Relaxed structures from a DFT study of the aqueous equilibrium [ZrF3(OH)(H2O)4] ⇌ [ZrF3(OH)2(H2O)]⁻ + 2 H2O + H⁺

They can include metastable forms and fragments. Learned potentials proposed many of the starting structures.

A dissolved species (3 F, 6 H, 4 O and 1 Zr atoms, charge -1, singlet), relaxed in B3LYP-D4 in a continuum of water:
14
pbc="F F F"
Zr 0.417 0.127 0.833
F 2.075 -1.062 0.502
F 1.359 0.278 2.617
F -1.001 1.13 1.949
O -1.455 0.919 -0.586
O 0.552 -0.608 -1.518
O 1.279 1.787 0.008
O -0.751 -1.562 0.979
H -0.221 -1.052 -1.901
H -1.998 0.213 -0.973
H -0.714 -2.311 0.37
H 1.224 2.104 -0.903
H 1.249 -1.284 -1.479
H -2.016 1.321 0.099

A dissolved species with 12 outer waters (3 F, 28 H, 15 O and 1 Zr atoms, charge -1, singlet), relaxed in B3LYP-D4 in a continuum of water:
47
pbc="F F F"
Zr 1.682 -0.347 -0.379
F 2.077 -1.735 1.043
F 0.957 0.995 -1.772
F 1.428 -1.781 -1.813
O 3.627 -0.004 -0.821
O 1.516 1.152 1.031
O -0.532 -0.755 0.099
H 1.043 1.97 0.781
H -1.098 -1.295 -0.515
H 4.101 0.618 -0.236
H -1.061 0.08 0.281
O 0.931 -2.126 3.502
H 0.011 -2.286 3.192
H 1.436 -2.055 2.664
O -2.182 1.195 3.237
H -1.226 0.953 3.376
H -2.69 0.467 3.627
O -1.301 0.873 -3.305
H -2.073 0.785 -2.706
H -0.528 0.993 -2.713
O 4.154 1.915 1.328
H 4.514 1.481 2.116
H 3.192 1.682 1.327
O -0.101 3.172 -0.35
H 0.286 2.597 -1.036
H -0.868 2.644 -0.029
O -1.572 -2.264 2.285
H -1.213 -1.725 1.547
H -2.202 -1.676 2.729
O -0.604 -1.811 -3.642
H -0.853 -0.856 -3.661
H 0.199 -1.832 -3.078
O -3.487 0.333 -1.532
H -3.225 -0.617 -1.507
H -4.404 0.351 -1.843
O -2.016 1.393 0.534
H -2.773 1.119 -0.028
H -2.264 1.315 1.488
O 0.475 0.657 3.508
H 0.638 -0.306 3.627
H 0.864 0.85 2.616
O 4.183 0.287 -3.475
H 3.985 0.198 -2.508
H 3.378 0.673 -3.851
O -2.221 -2.107 -1.507
H -1.704 -2.161 -2.356
H -2.481 -3.011 -1.275

A dissolved species with 12 outer waters (3 F, 28 H, 15 O and 1 Zr atoms, charge -1, singlet), relaxed in B3LYP-D4 in a continuum of water:
47
pbc="F F F"
Zr 0.608 -0.928 -0.084
F 1.624 -1.289 1.627
F -0.638 -0.932 -1.739
F 0.499 -2.966 -0.271
O 2.234 -0.505 -1.176
O 0.226 1.088 0.266
O -1.319 -1.103 1.143
H -0.633 1.355 0.627
H -1.73 -1.983 1.378
H 2.191 0.016 -2.016
H -2.066 -0.489 0.87
O 1.499 2.016 2.532
H 1.145 1.747 1.65
H 2.323 1.488 2.626
O -2.482 2.422 2.426
H -1.948 3.179 2.14
H -1.839 1.806 2.861
O 4.432 0.668 -0.073
H 3.633 0.239 -0.478
H 4.356 1.605 -0.31
O 0.112 -0.868 -4.346
H -0.227 -0.96 -3.429
H -0.639 -0.535 -4.859
O 0.237 2.639 -1.91
H 0.44 3.558 -1.684
H 0.311 2.121 -1.059
O -0.722 0.577 3.466
H -0.845 -0.081 2.752
H 0.122 1.034 3.239
O -3.185 0.649 0.428
H -2.893 0.976 -0.455
H -2.981 1.373 1.067
O 1.932 1.05 -3.447
H 1.358 1.701 -2.981
H 1.3 0.441 -3.892
O -2.238 1.251 -2.137
H -1.531 1.929 -2.114
H -1.729 0.415 -2.09
O 3.683 0.238 2.564
H 2.999 -0.431 2.358
H 4.051 0.448 1.672
O -2.415 -3.457 1.781
H -2.132 -4.056 1.044
H -3.382 -3.422 1.726
O -1.313 -4.913 -0.254
H -1.818 -4.888 -1.081
H -0.614 -4.225 -0.359

A dissolved species with 12 outer waters (3 F, 32 H, 17 O and 1 Zr atoms, charge -1, singlet), relaxed in B3LYP-D4 in a continuum of water:
53
pbc="F F F"
Zr 0.458 -0.392 0.352
F 0.319 -0.362 2.394
F -0.994 -1.438 -0.762
F 0.881 -2.363 0.932
O 2.173 0.647 0.578
O -1.023 1.048 0.637
O -3.496 -1.717 1.859
H -1.562 0.979 1.455
H -2.714 -2.317 1.91
H 2.642 1.097 -0.161
H -3.619 -1.534 0.902
O 0.31 0.921 -1.637
H -0.617 1.114 -1.9
H 0.748 0.527 -2.406
O 1.815 -1.302 -1.423
H 1.299 -1.886 -2.031
H 2.515 -1.879 -1.043
O -2.739 0.713 2.847
H -3.512 1.293 2.781
H -3.055 -0.172 2.527
O 4.181 -0.788 1.754
H 3.482 -0.222 1.335
H 4.11 -1.628 1.258
O 3.355 -2.991 0.175
H 3.586 -3.908 -0.037
H 2.459 -3.016 0.577
O -2.417 1.528 -1.525
H -1.992 1.359 -0.628
H -3.048 0.791 -1.618
O 0.002 -2.819 -2.813
H -0.57 -2.381 -2.143
H -0.275 -2.449 -3.665
O 1.738 4.187 -1.277
H 0.96 3.971 -0.695
H 1.351 4.415 -2.136
O -0.376 3.681 0.349
H -0.547 2.713 0.487
H -1.159 3.984 -0.162
O -2.687 4.226 -1.204
H -2.714 3.263 -1.425
H -2.48 4.67 -2.041
O 3.462 2.071 -1.437
H 2.833 2.837 -1.439
H 3.314 1.624 -2.284
O -1.306 -3.42 2.12
H -1.482 -4.275 1.7
H -0.491 -3.085 1.683
O 2.417 -1.222 3.913
H 1.611 -0.941 3.43
H 3.123 -1.116 3.236
O -3.61 -1.063 -0.899
H -4.017 -1.727 -1.475
H -2.642 -1.249 -0.928

A dissolved species with 12 outer waters (3 F, 32 H, 17 O and 1 Zr atoms, charge -1, singlet), relaxed in B3LYP-D4 in a continuum of water:
53
pbc="F F F"
Zr 0.336 -0.68 0.87
F 0.364 -0.614 2.968
F -0.761 -0.379 -0.803
F 0.57 -2.693 1.219
O 2.301 -0.084 1.13
O -0.342 1.3 1.146
O -1.844 -1.332 1.477
H -0.141 1.729 1.994
H -1.914 -2.224 1.891
H 2.939 -0.264 0.426
H -2.532 -1.269 0.771
O 0.056 3.121 -0.844
H -0.079 2.486 -0.092
H -0.331 2.642 -1.612
O 1.515 -1.491 -1.049
H 0.947 -1.741 -1.842
H 2.106 -2.242 -0.88
O -3.648 -0.757 -0.498
H -3.444 0.191 -0.274
H -4.594 -0.873 -0.326
O -1.441 -3.785 2.686
H -0.62 -3.636 2.171
H -1.247 -3.348 3.548
O -2.624 -1.935 -2.81
H -3.081 -1.522 -3.558
H -2.967 -1.465 -2.014
O 0.13 -2.015 -3.249
H 0.38 -1.2 -3.738
H -0.838 -1.935 -3.079
O 1.027 0.437 -4.271
H 1.349 0.665 -5.155
H 1.785 0.59 -3.645
O 0.882 1.938 3.867
H 1.645 2.171 3.294
H 0.745 0.984 3.693
O -0.772 -2.153 4.835
H -0.08 -2.467 5.436
H -0.31 -1.558 4.198
O -1.096 1.438 -2.766
H -0.395 1.168 -3.399
H -1.061 0.741 -2.075
O -2.875 1.719 0.29
H -3.4 2.022 1.045
H -1.957 1.571 0.652
O 2.943 2.329 1.951
H 3.835 2.305 2.327
H 2.741 1.383 1.677
O 2.92 0.618 -2.347
H 2.495 -0.089 -1.819
H 2.883 1.428 -1.779
O 2.773 2.93 -0.847
H 1.791 3.057 -0.897
H 2.939 2.782 0.108
